Relaxed crystal structures

Ba3In2O5Te (P4/mmm), relaxed in r2SCAN:
{"group": "P4/mmm", "cell": {"a": 4.267, "c": 11.962}, "sites": [["Ba", "1a", 0, 0, 0], ["Ba", "2g", 0, 0, 0.3347], ["In", "2h", 0.5, 0.5, 0.1726], ["O", "1c", 0.5, 0.5, 0], ["O", "4i", 0, 0.5, 0.1941], ["Te", "1d", 0.5, 0.5, 0.5]]}

Ba3In2O5Te (Pmma), no spin, relaxed in r2SCAN:
{"group": "Pmma", "cell": {"a": 6.034, "b": 11.959, "c": 6.035}, "sites": [["Ba", "2e", 0.25, 0, 0.7472], ["Ba", "4k", 0.25, 0.3347, 0.7506], ["In", "4k", 0.25, 0.1725, 0.2509], ["O", "2e", 0.25, 0, 0.2661], ["O", "4g", 0, 0.1913, 0], ["O", "4h", 0, 0.1968, 0.5], ["Te", "2f", 0.25, 0.5, 0.2503]]}
